Relaxed structures from a DFT study of an O vacancy in a stack of monoclinic HfO2(010) between TiN(001) electrodes with 7.5 more O per nm²

They can include metastable forms and reference structures, such as a clean host or a free molecule. Learned potentials proposed many of the starting structures, and made any amorphous part.

A periodic cell (Hf56N60O127Ti60), relaxed in r2SCAN:
303
Lattice="10.59 0 0 3.6134 10.0883 0 0.1705 -0.6816 30.7804" pbc="T T T"
Ti 5.94 3.592 0.008
Ti 13.059 8.518 0.029
Ti 3.577 1.861 0.133
Ti 1.678 4.303 0.077
Ti 8.397 5.215 0.054
Ti 4.075 5.95 0.116
N 10.327 4.878 0.243
N 8.537 7.295 0.23
N 10.931 8.936 0.246
N 9.814 0.435 0.305
N 1.448 2.216 0.315
N 7.885 3.168 0.288
N 3.83 3.924 0.283
N 6.163 5.582 0.284
N 12.646 6.459 0.267
N 4.468 8.032 0.339
N 6.825 9.826 0.321
N 5.557 1.47 0.4
Ti 7.961 3.05 2.241
N 1.161 0.11 2.348
Ti 9.686 0.552 2.3
N 7.632 0.958 2.259
N 3.499 1.814 2.347
Ti 1.41 2.224 2.317
N 5.88 3.512 2.337
N 1.744 4.334 2.279
Ti 10.291 4.763 2.276
N 8.255 5.199 2.265
Ti 6.203 5.627 2.316
N 4.12 6.01 2.31
Ti 12.628 6.453 2.324
Ti 8.545 7.325 2.251
N 12.977 8.53 2.321
Ti 10.906 8.95 2.299
Ti 6.823 9.768 2.325
Ti 5.582 1.37 2.356
N 9.977 2.655 2.388
Ti 3.81 3.919 2.372
N 10.597 6.866 2.387
N 6.514 7.696 2.389
Ti 4.478 8.104 2.37
N 8.869 9.373 2.371
Ti 1.713 4.34 4.431
Ti 8.257 5.166 4.447
Ti 1.127 0.134 4.494
N 9.667 0.542 4.463
Ti 7.611 0.955 4.47
N 5.557 1.386 4.491
Ti 3.51 1.813 4.462
N 1.434 2.232 4.466
Ti 9.952 2.659 4.464
N 7.923 3.069 4.466
Ti 5.894 3.493 4.467
N 3.807 3.909 4.467
N 10.281 4.755 4.458
N 6.19 5.587 4.477
Ti 4.117 6.005 4.46
N 12.64 6.433 4.484
Ti 10.584 6.861 4.47
N 8.554 7.265 4.482
Ti 6.512 7.681 4.519
N 4.44 8.111 4.479
Ti 12.959 8.524 4.463
N 10.914 8.94 4.471
Ti 8.874 9.342 4.491
N 6.809 9.791 4.489
N 1.133 0.13 6.606
Ti 9.642 0.553 6.616
Ti 5.539 1.36 6.647
N 3.472 1.823 6.575
Ti 1.419 2.281 6.616
N 9.96 2.66 6.575
N 5.86 3.488 6.603
Ti 3.772 3.921 6.565
N 1.717 4.345 6.566
N 8.244 5.15 6.552
Ti 6.207 5.577 6.623
N 4.109 6.007 6.618
N 10.586 6.809 6.636
Ti 4.406 8.092 6.58
N 12.971 8.509 6.584
N 8.864 9.345 6.561
Ti 6.833 9.788 6.64
N 7.595 0.947 6.687
Ti 7.939 3.062 6.689
Ti 12.612 6.398 6.673
N 6.504 7.68 6.68
Ti 10.908 8.928 6.727
Ti 10.269 4.732 6.839
Ti 8.575 7.234 6.802
N 9.687 0.488 8.606
N 5.394 1.482 8.6
N 1.423 2.259 8.609
N 3.74 3.976 8.597
N 4.413 8.101 8.627
N 11.076 8.848 8.618
N 6.756 9.797 8.637
N 7.861 3.053 8.671
N 6.153 5.575 8.684
N 12.632 6.436 8.72
N 8.511 7.097 8.735
Ti 1.113 0.196 8.796
N 10.275 4.718 8.804
Ti 5.845 3.441 8.887
Ti 6.394 7.702 8.907
Ti 7.641 0.822 9.043
Ti 4.106 5.945 8.957
Ti 13.041 8.421 9.109
Ti 3.359 2.07 9.178
Ti 10.491 6.862 9.385
Ti 9.799 2.635 9.532
Ti 1.689 4.23 9.482
Ti 8.095 5.151 9.615
Ti 4.811 -0.163 9.744
O 6.563 0.292 10.496
O 1.308 0.433 10.585
O 8.742 1.313 10.625
O 2.861 3.162 10.7
O 5.747 3.268 10.669
O 3.916 0.986 10.806
O 4.046 5.844 10.822
O 6.068 7.924 10.812
O 11.004 3.082 10.858
O 9.353 6.151 10.907
O 11.221 7.794 10.944
O 13.655 8.404 10.931
O 8.687 3.727 10.98
O 11.988 5.354 11.023
O 6.95 5.499 11.108
O 8.495 8.626 11.127
Hf 4.774 9.075 11.921
Hf 5.199 4.666 12.002
Hf 10.296 4.67 12.009
Hf 10.185 9.142 12.1
Hf 12.77 6.891 12.185
Hf 7.523 7.069 12.22
Hf 2.803 1.913 12.331
Hf 8.196 2.116 12.375
O 6.674 0.871 13.046
O 1.318 0.725 13.093
O 4.291 3.226 13.253
O 6.004 5.969 13.318
O 9.612 3.267 13.436
O 6.922 3.372 13.444
O 11.295 5.877 13.361
O 3.565 8.218 13.426
O 11.575 8.335 13.444
O 6.242 8.411 13.393
O 1.684 3.215 13.498
O 3.352 5.68 13.46
O 8.649 5.72 13.496
O 8.918 8.265 13.537
O 9.224 0.818 13.648
O 3.938 0.8 13.684
Hf 5.554 1.942 14.399
Hf 10.882 1.898 14.437
Hf 4.783 6.962 14.542
Hf 10.105 6.925 14.581
Hf 2.919 4.185 14.869
Hf 8.213 4.209 14.914
Hf 7.449 9.254 14.912
Hf 12.751 9.251 14.91
O 5.537 0.226 15.587
O 10.821 0.2 15.607
O 4.58 5.267 15.664
O 9.85 5.273 15.732
O 1.489 2.791 16.001
O 4.133 2.805 15.96
O 6.787 2.812 15.959
O 9.43 2.8 16.007
O 3.337 7.841 16.047
O 5.998 7.873 15.97
O 11.301 7.875 15.995
O 8.634 7.852 16.08
O 7.233 5.306 16.3
O 12.538 5.287 16.278
O 2.875 0.213 16.38
O 8.161 0.22 16.358
Hf 5.569 4.18 17.055
Hf 10.869 4.16 17.078
Hf 4.758 9.229 17.084
Hf 10.045 9.244 17.071
Hf 2.872 1.932 17.486
Hf 8.169 1.931 17.49
Hf 7.342 6.976 17.516
Hf 12.639 6.958 17.509
O 1.15 0.864 18.183
O 6.438 0.871 18.184
O 5.627 5.894 18.208
O 10.941 5.886 18.219
O 4.298 3.293 18.529
O 9.593 3.295 18.543
O 1.651 3.306 18.63
O 6.945 3.314 18.611
O 3.473 8.34 18.564
O 11.416 8.347 18.616
O 6.119 8.35 18.618
O 8.769 8.359 18.578
O 3.769 0.867 19.001
O 9.077 0.851 18.978
O 2.977 5.874 18.957
O 8.27 5.887 18.953
Hf 5.505 1.906 19.655
Hf 10.801 1.901 19.658
Hf 4.681 6.942 19.661
Hf 9.981 6.95 19.655
Hf 2.915 4.163 20.108
Hf 8.202 4.174 20.096
Hf 7.378 9.222 20.103
Hf 12.67 9.212 20.1
O 5.481 0.189 20.784
O 10.782 0.176 20.774
O 4.62 5.233 20.813
O 9.909 5.235 20.806
O 1.475 2.762 21.15
O 6.762 2.774 21.135
O 5.941 7.817 21.134
O 11.236 7.81 21.133
O 4.118 2.784 21.248
O 9.411 2.77 21.193
O 3.294 7.822 21.232
O 8.591 7.826 21.223
O 7.242 5.227 21.543
O 12.546 5.224 21.536
O 2.831 0.167 21.603
O 8.105 0.174 21.566
Hf 10.846 4.148 22.241
Hf 5.55 4.152 22.268
Hf 4.711 9.2 22.263
Hf 10.006 9.194 22.26
Hf 2.835 1.875 22.714
Hf 8.129 1.889 22.67
Hf 12.614 6.925 22.695
Hf 7.317 6.951 22.684
O 1.091 0.819 23.401
O 6.385 0.817 23.427
O 5.656 5.824 23.474
O 10.947 5.82 23.45
O 9.557 3.281 23.696
O 11.387 8.316 23.744
O 1.612 3.254 23.794
O 4.292 3.264 23.809
O 6.908 3.255 23.758
O 3.433 8.33 23.774
O 6.092 8.321 23.756
O 8.735 8.341 23.756
O 8.338 5.855 24.048
O 3.016 5.818 24.081
O 9.01 0.822 24.15
O 3.708 0.851 24.244
Hf 9.971 6.949 24.821
Hf 4.652 6.958 24.83
Hf 5.462 1.852 24.901
Hf 10.704 1.884 24.856
Hf 2.839 4.113 25.249
Hf 8.102 4.171 25.185
Hf 12.595 9.202 25.318
Hf 7.268 9.177 25.354
O 10.554 0.242 26.089
O 5.274 0.24 26.16
O 5.831 7.894 26.238
O 11.211 7.894 26.221
O 11.91 2.749 26.331
O 6.662 2.863 26.303
O 9.258 2.87 26.265
O 4.306 5.438 26.274
O 9.64 5.432 26.295
O 8.584 7.842 26.327
O 12.273 5.197 26.438
O 3.258 7.808 26.399
O 7.038 5.32 26.452
O 4.009 2.924 26.612
O 2.56 0.181 26.723
O 7.888 0.281 26.712
Hf 4.623 9.099 27.41
Hf 10.011 9.077 27.353
Hf 10.761 4.171 27.605
Hf 5.595 4.417 27.577
Hf 2.676 1.884 27.783
Hf 8.068 2.002 27.771
Hf 2.755 6.268 27.785
Hf 8.226 6.403 27.819
O 9.879 2.566 28.579
O 11.614 5.685 28.713
O 6.477 5.944 28.726
O 9.969 7.425 28.798
O 0.924 0.547 28.878
O 6.461 2.968 28.868
O 1.774 3.295 28.943
O 9.011 4.842 28.866
O 4.057 5.15 28.887
O 7.751 8.096 28.948
O 13.327 7.904 28.978
O 3.882 1.169 29.122
O 5.401 8.353 29.107
O 6.417 -0.212 29.153
O 8.664 0.679 29.22
Ti 10.308 1.49 30.044
Ti 10.775 6.327 30.282
Ti 6.515 7.129 30.271
Ti 8.976 8.592 30.301
Ti 1.434 -0.614 30.603
Ti 7.634 0.214 30.704

A periodic cell (Hf56N60O127Ti60), relaxed in r2SCAN:
303
Lattice="10.59 0 0 3.6134 10.0883 0 0.1705 -0.6816 30.7804" pbc="T T T"
Ti 1.581 4.24 0.028
Ti 12.76 8.483 0.04
Ti 3.896 5.969 0.054
Ti 3.297 1.719 0.163
N 10.099 4.825 0.211
N 5.96 5.476 0.238
N 8.297 7.231 0.156
N 9.582 0.375 0.335
N 1.227 2.162 0.318
N 7.585 3.092 0.325
N 3.596 3.851 0.296
N 12.439 6.372 0.259
N 4.267 7.978 0.339
N 10.714 8.884 0.254
N 6.587 9.701 0.347
N 5.311 1.429 0.353
Ti 10.029 4.718 2.133
Ti 8.326 7.221 2.099
Ti 7.699 3.012 2.233
Ti 9.458 0.491 2.295
N 7.399 0.91 2.255
Ti 5.353 1.333 2.332
N 3.271 1.743 2.349
Ti 1.181 2.173 2.312
N 12.101 4.276 2.273
N 8.025 5.139 2.295
Ti 5.987 5.534 2.281
N 3.908 5.946 2.304
Ti 12.415 6.376 2.313
N 12.75 8.465 2.322
Ti 10.665 8.901 2.257
Ti 6.605 9.679 2.327
N 0.933 0.046 2.363
N 9.745 2.61 2.388
N 5.644 3.442 2.387
Ti 3.62 3.856 2.364
N 10.357 6.798 2.378
N 6.302 7.609 2.383
Ti 4.25 8.037 2.364
N 8.645 9.297 2.362
Ti 12.081 4.29 4.431
Ti 0.908 0.068 4.483
N 9.445 0.489 4.458
Ti 7.392 0.908 4.47
N 5.339 1.325 4.482
Ti 3.285 1.746 4.457
N 1.213 2.175 4.457
Ti 9.735 2.624 4.458
N 7.704 3.021 4.483
Ti 5.672 3.437 4.489
N 3.583 3.853 4.465
N 10.061 4.699 4.451
Ti 8.04 5.109 4.483
N 5.979 5.525 4.471
Ti 3.904 5.951 4.468
N 12.418 6.377 4.469
Ti 10.357 6.793 4.456
N 8.336 7.203 4.489
Ti 6.317 7.613 4.508
N 4.224 8.049 4.475
Ti 12.725 8.464 4.45
N 10.693 8.881 4.457
Ti 8.662 9.279 4.482
N 6.594 9.727 4.484
N 0.922 0.071 6.591
Ti 9.433 0.481 6.606
Ti 5.324 1.323 6.649
N 3.26 1.768 6.575
Ti 1.203 2.224 6.616
N 9.752 2.606 6.577
N 5.647 3.437 6.618
Ti 3.557 3.866 6.575
N 12.095 4.293 6.555
N 8.04 5.103 6.562
Ti 5.982 5.526 6.628
N 3.9 5.956 6.633
N 10.372 6.762 6.645
Ti 4.187 8.044 6.575
N 12.754 8.459 6.553
N 8.652 9.293 6.552
Ti 6.625 9.729 6.628
N 7.385 0.904 6.686
Ti 7.732 3.001 6.684
Ti 12.411 6.366 6.658
N 6.296 7.625 6.667
Ti 10.698 8.89 6.707
Ti 10.071 4.68 6.841
Ti 8.368 7.184 6.808
N 9.473 0.387 8.588
N 5.193 1.444 8.605
N 1.22 2.203 8.594
N 3.539 3.926 8.602
N 4.211 8.05 8.644
N 10.817 8.81 8.609
N 6.579 9.738 8.623
N 7.684 3.016 8.687
N 5.957 5.53 8.679
N 12.437 6.419 8.701
N 8.298 7.07 8.728
Ti 0.895 0.093 8.778
N 10.102 4.671 8.786
Ti 5.637 3.42 8.902
Ti 3.912 5.934 8.895
Ti 6.225 7.662 8.915
Ti 7.482 0.841 9.026
Ti 3.162 1.944 9.169
Ti 10.371 6.882 9.299
Ti 12.8 8.395 9.262
Ti 9.684 2.62 9.507
Ti 12.143 4.155 9.475
Ti 7.987 5.097 9.587
Ti 8.328 9.829 9.69
O 6.429 0.343 10.486
O 1.054 0.386 10.525
O 8.639 1.3 10.61
O 2.729 3.046 10.682
O 5.563 3.306 10.681
O 3.742 0.834 10.785
O 10.893 3.095 10.823
O 3.93 5.877 10.827
O 11.313 7.821 10.812
O 6.05 7.937 10.816
O 9.326 6.183 10.87
O 8.615 3.739 10.983
O 11.969 5.305 11.01
O 13.64 8.416 11.014
O 6.902 5.529 11.076
O 8.54 8.602 11.116
Hf 4.808 9.117 11.934
Hf 10.269 4.722 11.984
Hf 5.162 4.772 11.995
Hf 12.863 6.815 12.133
Hf 10.259 9.156 12.051
Hf 7.585 7.067 12.206
Hf 2.991 1.947 12.375
Hf 8.314 2.111 12.396
O 6.806 0.856 13.035
O 1.482 0.767 13.058
O 4.435 3.26 13.276
O 11.369 5.883 13.319
O 6.1 5.972 13.326
O 9.742 3.292 13.429
O 3.48 5.678 13.436
O 3.678 8.221 13.448
O 6.354 8.429 13.397
O 11.67 8.353 13.398
O 1.838 3.23 13.52
O 7.076 3.344 13.49
O 8.744 5.736 13.466
O 9.029 8.278 13.505
O 9.395 0.823 13.618
O 4.122 0.808 13.684
Hf 11.029 1.934 14.427
Hf 5.714 1.962 14.417
Hf 4.924 7.006 14.559
Hf 10.241 6.969 14.56
Hf 3.067 4.197 14.885
Hf 8.361 4.224 14.916
Hf 7.598 9.267 14.901
Hf 12.89 9.258 14.871
O 0.385 0.224 15.579
O 5.695 0.249 15.59
O 4.721 5.303 15.673
O 10.002 5.307 15.708
O 1.648 2.826 16.001
O 4.299 2.829 15.953
O 6.947 2.844 15.985
O 9.595 2.827 15.992
O 3.49 7.878 16.044
O 6.152 7.905 15.969
O 11.455 7.906 15.966
O 8.792 7.881 16.062
O 8.33 0.255 16.337
O 7.391 5.346 16.289
O 12.689 5.332 16.261
O 3.032 0.252 16.357
Hf 5.736 4.228 17.053
Hf 11.032 4.209 17.061
Hf 4.919 9.282 17.067
Hf 10.221 9.286 17.06
Hf 3.048 1.964 17.481
Hf 8.344 1.961 17.485
Hf 7.519 7.012 17.511
Hf 12.809 7 17.501
O 1.333 0.907 18.174
O 6.628 0.906 18.181
O 5.815 5.936 18.211
O 11.117 5.931 18.209
O 4.477 3.343 18.511
O 9.77 3.343 18.526
O 1.832 3.355 18.613
O 7.125 3.353 18.625
O 3.657 8.393 18.554
O 6.304 8.399 18.603
O 8.955 8.403 18.561
O 11.602 8.392 18.604
O 3.17 5.928 18.932
O 8.466 5.934 18.938
O 3.977 0.908 18.97
O 9.271 0.897 18.961
Hf 10.989 1.959 19.648
Hf 4.873 7.01 19.647
Hf 10.173 7.01 19.648
Hf 5.698 1.965 19.652
Hf 3.103 4.22 20.079
Hf 8.402 4.225 20.088
Hf 7.579 9.269 20.08
Hf 12.867 9.269 20.089
O 0.389 0.235 20.764
O 5.678 0.25 20.776
O 4.809 5.3 20.799
O 10.106 5.301 20.798
O 1.676 2.828 21.125
O 6.146 7.87 21.117
O 11.441 7.871 21.127
O 4.32 2.838 21.176
O 6.968 2.842 21.164
O 9.62 2.834 21.166
O 3.501 7.886 21.22
O 8.801 7.893 21.204
O 8.314 0.237 21.547
O 7.45 5.306 21.515
O 12.75 5.294 21.514
O 3.027 0.232 21.552
Hf 5.763 4.236 22.228
Hf 11.054 4.215 22.215
Hf 4.928 9.262 22.247
Hf 10.228 9.279 22.248
Hf 3.067 1.937 22.661
Hf 8.353 1.959 22.683
Hf 7.545 7.02 22.672
Hf 12.831 7 22.678
O 1.333 0.886 23.372
O 6.628 0.924 23.39
O 11.188 5.872 23.449
O 5.914 5.864 23.501
O 4.548 3.341 23.693
O 9.746 3.351 23.663
O 6.327 8.39 23.726
O 8.976 8.399 23.739
O 1.837 3.32 23.754
O 3.68 8.393 23.777
O 11.62 8.385 23.75
O 3.279 5.911 24.036
O 8.567 5.908 24.015
O 3.975 0.9 24.14
O 9.265 0.885 24.137
Hf 10.967 1.957 24.827
Hf 4.916 7.027 24.843
Hf 10.206 6.989 24.815
Hf 5.684 1.953 24.865
Hf 3.064 4.221 25.169
Hf 8.304 4.231 25.153
Hf 7.54 9.289 25.304
Hf 12.855 9.262 25.312
O 10.831 0.334 26.047
O 5.556 0.305 26.122
O 9.54 2.954 26.214
O 11.497 7.871 26.242
O 6.142 7.993 26.21
O 1.625 2.793 26.326
O 6.924 2.882 26.258
O 4.302 3.008 26.284
O 9.82 5.482 26.255
O 4.492 5.551 26.291
O 8.828 7.927 26.297
O 7.194 5.336 26.406
O 12.469 5.25 26.389
O 3.547 7.967 26.448
O 8.144 0.278 26.684
O 2.88 0.37 26.665
Hf 10.258 9.103 27.334
Hf 4.988 9.28 27.354
Hf 10.981 4.156 27.516
Hf 5.693 4.428 27.605
Hf 8.312 2.069 27.664
Hf 2.811 6.455 27.726
Hf 8.298 6.495 27.738
Hf 3.167 2.108 27.79
O 10.028 2.616 28.597
O 11.666 5.694 28.642
O 4.929 2.808 28.707
O 6.6 5.922 28.718
O 9.954 7.479 28.742
O 0.618 0.301 28.942
O 1.926 3.287 28.907
O 7.254 3.399 28.889
O 9.243 5.036 28.851
O 4.05 5.347 28.89
O 7.677 8.128 28.901
O 13.003 7.919 29.04
O 5.25 8.181 29.044
O 6.318 -0.17 29.117
O 3.31 0.747 29.195
O 8.525 0.791 29.226
Ti 10.232 1.399 30.037
Ti 10.581 6.122 30.137
Ti 8.886 8.6 30.218
Ti 6.424 7.079 30.253
Ti 8.193 4.336 30.418
Ti 5.763 2.822 30.459
Ti 4.809 9.285 30.556
Ti 7.478 0.291 30.693

A periodic cell (Hf56N60O127Ti60), relaxed in HSE06:
303
Lattice="10.59 0 0 3.6134 10.0883 0 0.1705 -0.6816 30.7804" pbc="T T T"
Ti 5.917 3.634 0.037
Ti 1.656 4.347 0.137
Ti 8.439 5.212 0.083
Ti 4.032 5.957 0.14
Ti 13.051 8.491 0.072
Ti 3.571 1.871 0.166
N 9.854 0.395 0.322
N 1.429 2.184 0.338
N 7.817 3.221 0.338
N 3.821 3.909 0.315
N 10.31 4.911 0.262
N 6.123 5.603 0.311
N 12.614 6.445 0.289
N 8.54 7.261 0.251
N 10.909 8.933 0.285
N 6.813 9.785 0.344
N 5.536 1.495 0.431
N 4.46 8.016 0.367
N 7.62 0.949 2.247
Ti 7.95 3.052 2.238
Ti 9.656 0.554 2.302
Ti 1.382 2.203 2.304
N 1.73 4.315 2.274
Ti 10.278 4.756 2.347
N 8.226 5.208 2.288
Ti 6.189 5.632 2.333
N 4.101 5.993 2.325
Ti 8.525 7.337 2.282
N 12.952 8.529 2.341
Ti 10.882 8.934 2.299
Ti 6.814 9.766 2.336
N 1.149 0.102 2.37
Ti 5.577 1.369 2.404
N 3.471 1.822 2.355
N 9.954 2.637 2.4
N 5.852 3.537 2.368
Ti 3.767 3.908 2.389
Ti 12.604 6.437 2.382
N 10.58 6.874 2.413
N 6.502 7.679 2.403
Ti 4.467 8.099 2.427
N 8.855 9.358 2.395
Ti 1.675 4.371 4.408
Ti 8.248 5.118 4.438
Ti 1.11 0.071 4.497
N 9.658 0.524 4.459
Ti 7.566 0.99 4.467
N 5.526 1.38 4.504
Ti 3.513 1.761 4.458
N 1.41 2.221 4.46
Ti 9.923 2.676 4.457
N 7.906 3.063 4.466
Ti 5.892 3.431 4.462
N 3.793 3.903 4.466
N 10.258 4.75 4.494
N 6.17 5.586 4.48
Ti 4.1 6.048 4.477
N 12.614 6.429 4.501
Ti 10.563 6.832 4.476
N 8.54 7.256 4.472
Ti 6.472 7.722 4.521
N 4.423 8.105 4.476
Ti 12.966 8.475 4.472
N 10.897 8.936 4.468
Ti 8.862 9.39 4.501
N 6.796 9.78 4.497
N 9.934 2.634 6.549
Ti 3.719 3.905 6.548
N 8.211 5.144 6.542
Ti 4.408 8.084 6.523
N 1.114 0.128 6.591
Ti 9.602 0.57 6.593
Ti 5.527 1.369 6.612
N 3.437 1.833 6.561
Ti 1.405 2.274 6.618
N 5.842 3.498 6.587
N 1.708 4.322 6.563
Ti 6.2 5.541 6.613
N 4.091 5.993 6.615
Ti 12.59 6.376 6.627
N 10.567 6.813 6.613
N 12.949 8.502 6.579
N 8.851 9.322 6.552
Ti 6.828 9.804 6.633
N 7.582 0.93 6.703
Ti 7.928 3.063 6.711
Ti 10.254 4.715 6.747
N 6.495 7.658 6.676
Ti 10.881 8.902 6.735
Ti 8.551 7.222 6.805
N 9.664 0.465 8.574
N 5.326 1.513 8.58
N 1.403 2.268 8.579
N 7.826 3.061 8.648
N 3.722 3.967 8.562
N 4.403 8.095 8.614
N 11.067 8.827 8.598
N 6.742 9.786 8.609
N 6.14 5.568 8.651
N 12.59 6.397 8.704
N 8.52 7.032 8.704
Ti 1.081 0.124 8.752
N 10.282 4.69 8.778
Ti 5.814 3.427 8.865
Ti 4.09 5.992 8.902
Ti 6.331 7.692 8.89
Ti 7.668 0.79 9.008
Ti 13.054 8.405 9.042
Ti 3.282 2.124 9.155
Ti 12.25 4.332 9.419
Ti 10.501 6.865 9.364
Ti 9.81 2.669 9.553
Ti 8.078 5.18 9.588
Ti 4.763 -0.115 9.73
O 6.546 0.276 10.428
O 1.239 0.407 10.514
O 8.714 1.335 10.583
O 5.709 3.307 10.633
O 2.799 3.181 10.657
O 3.862 1.01 10.771
O 4.007 5.864 10.783
O 6.052 7.938 10.799
O 10.962 3.071 10.866
O 9.335 6.158 10.862
O 11.191 7.782 10.94
O 13.627 8.409 10.889
O 8.674 3.747 10.954
O 11.952 5.359 10.984
O 6.942 5.526 11.067
O 8.479 8.654 11.086
Hf 4.755 9.097 11.887
Hf 5.175 4.719 11.953
Hf 10.267 4.699 11.991
Hf 12.767 6.908 12.142
Hf 10.176 9.156 12.061
Hf 7.512 7.097 12.193
Hf 2.826 1.966 12.324
Hf 8.215 2.128 12.357
O 1.333 0.764 13.038
O 6.683 0.892 12.996
O 4.316 3.258 13.228
O 11.293 5.902 13.322
O 6.003 5.994 13.279
O 9.631 3.283 13.422
O 3.36 5.703 13.442
O 3.559 8.229 13.395
O 6.237 8.434 13.378
O 11.566 8.362 13.427
O 1.711 3.23 13.511
O 6.96 3.364 13.452
O 8.661 5.734 13.471
O 8.911 8.273 13.501
O 9.243 0.838 13.636
O 3.953 0.832 13.675
Hf 10.903 1.911 14.425
Hf 5.577 1.957 14.383
Hf 4.791 6.984 14.52
Hf 10.115 6.945 14.557
Hf 2.946 4.21 14.865
Hf 8.239 4.219 14.905
Hf 7.463 9.276 14.893
Hf 12.762 9.265 14.89
O 5.56 0.237 15.562
O 10.844 0.207 15.581
O 4.606 5.287 15.646
O 9.877 5.289 15.709
O 4.156 2.83 15.949
O 1.509 2.808 16
O 6.808 2.829 15.958
O 9.451 2.82 16.001
O 3.351 7.863 16.032
O 6.014 7.89 15.955
O 11.315 7.888 15.981
O 8.648 7.877 16.063
O 7.255 5.315 16.296
O 12.559 5.299 16.277
O 2.892 0.226 16.372
O 8.18 0.23 16.351
Hf 5.591 4.196 17.049
Hf 10.889 4.176 17.071
Hf 4.779 9.244 17.074
Hf 10.066 9.257 17.061
Hf 2.889 1.944 17.48
Hf 8.187 1.939 17.484
Hf 7.361 6.987 17.506
Hf 12.655 6.971 17.502
O 1.173 0.875 18.176
O 6.461 0.88 18.177
O 5.651 5.907 18.202
O 10.962 5.899 18.213
O 4.319 3.297 18.523
O 9.614 3.299 18.54
O 1.671 3.311 18.631
O 6.965 3.317 18.612
O 3.494 8.343 18.557
O 6.139 8.357 18.611
O 8.79 8.36 18.57
O 11.435 8.353 18.612
O 3.794 0.877 18.998
O 9.1 0.862 18.978
O 2.998 5.887 18.957
O 8.292 5.898 18.952
Hf 5.524 1.911 19.655
Hf 10.821 1.907 19.659
Hf 4.7 6.948 19.66
Hf 9.999 6.956 19.655
Hf 2.936 4.176 20.108
Hf 8.225 4.184 20.095
Hf 7.4 9.232 20.101
Hf 12.693 9.223 20.099
O 5.501 0.193 20.784
O 10.801 0.181 20.774
O 4.638 5.238 20.811
O 9.927 5.241 20.807
O 6.783 2.783 21.141
O 5.962 7.829 21.129
O 11.256 7.823 21.135
O 1.494 2.775 21.154
O 9.43 2.784 21.199
O 3.314 7.836 21.238
O 8.611 7.84 21.228
O 4.137 2.797 21.252
O 7.259 5.229 21.548
O 12.563 5.23 21.544
O 2.848 0.174 21.604
O 8.127 0.177 21.575
Hf 10.866 4.155 22.25
Hf 5.571 4.156 22.273
Hf 4.737 9.205 22.269
Hf 10.031 9.199 22.268
Hf 2.853 1.879 22.721
Hf 8.148 1.892 22.679
Hf 7.338 6.949 22.687
Hf 12.629 6.931 22.701
O 1.114 0.825 23.405
O 6.409 0.824 23.427
O 5.672 5.83 23.473
O 10.967 5.826 23.457
O 9.578 3.273 23.708
O 1.631 3.253 23.807
O 4.31 3.262 23.818
O 6.927 3.254 23.774
O 3.454 8.324 23.788
O 6.115 8.321 23.752
O 8.759 8.333 23.767
O 11.408 8.315 23.757
O 3.028 5.823 24.099
O 8.355 5.856 24.064
O 9.023 0.827 24.18
O 3.74 0.854 24.251
Hf 9.988 6.943 24.839
Hf 4.67 6.95 24.838
Hf 5.491 1.854 24.909
Hf 10.725 1.88 24.872
Hf 8.131 4.169 25.208
Hf 2.857 4.121 25.264
Hf 12.624 9.205 25.342
Hf 7.313 9.178 25.35
O 10.601 0.223 26.087
O 5.329 0.226 26.153
O 5.872 7.894 26.219
O 11.236 7.896 26.231
O 1.347 2.733 26.346
O 6.692 2.852 26.327
O 9.287 2.871 26.298
O 4.318 5.437 26.289
O 9.656 5.423 26.309
O 3.291 7.809 26.439
O 8.613 7.84 26.357
O 12.289 5.173 26.479
O 7.052 5.306 26.468
O 4.034 2.928 26.628
O 2.618 0.177 26.747
O 7.935 0.269 26.786
Hf 4.694 9.083 27.403
Hf 10.041 9.062 27.383
Hf 10.775 4.136 27.645
Hf 5.605 4.41 27.595
Hf 2.704 1.899 27.801
Hf 8.083 2.012 27.818
Hf 2.753 6.264 27.818
Hf 8.248 6.372 27.839
O 9.912 2.51 28.611
O 11.605 5.666 28.746
O 6.495 5.906 28.745
O 9.954 7.392 28.823
O 0.942 0.485 28.894
O 6.443 2.966 28.9
O 8.994 4.779 28.864
O 4.06 5.152 28.916
O 1.777 3.276 28.973
O 13.254 7.861 29.041
O 7.725 8.039 28.984
O 5.372 8.284 29.121
O 6.374 -0.268 29.204
O 3.858 1.158 29.168
O 8.605 0.717 29.325
Ti 10.375 1.385 30.023
Ti 10.818 6.296 30.329
Ti 6.482 7.047 30.299
Ti 8.94 8.512 30.291
Ti 5.056 9.371 30.641
Ti 7.549 0.205 30.753
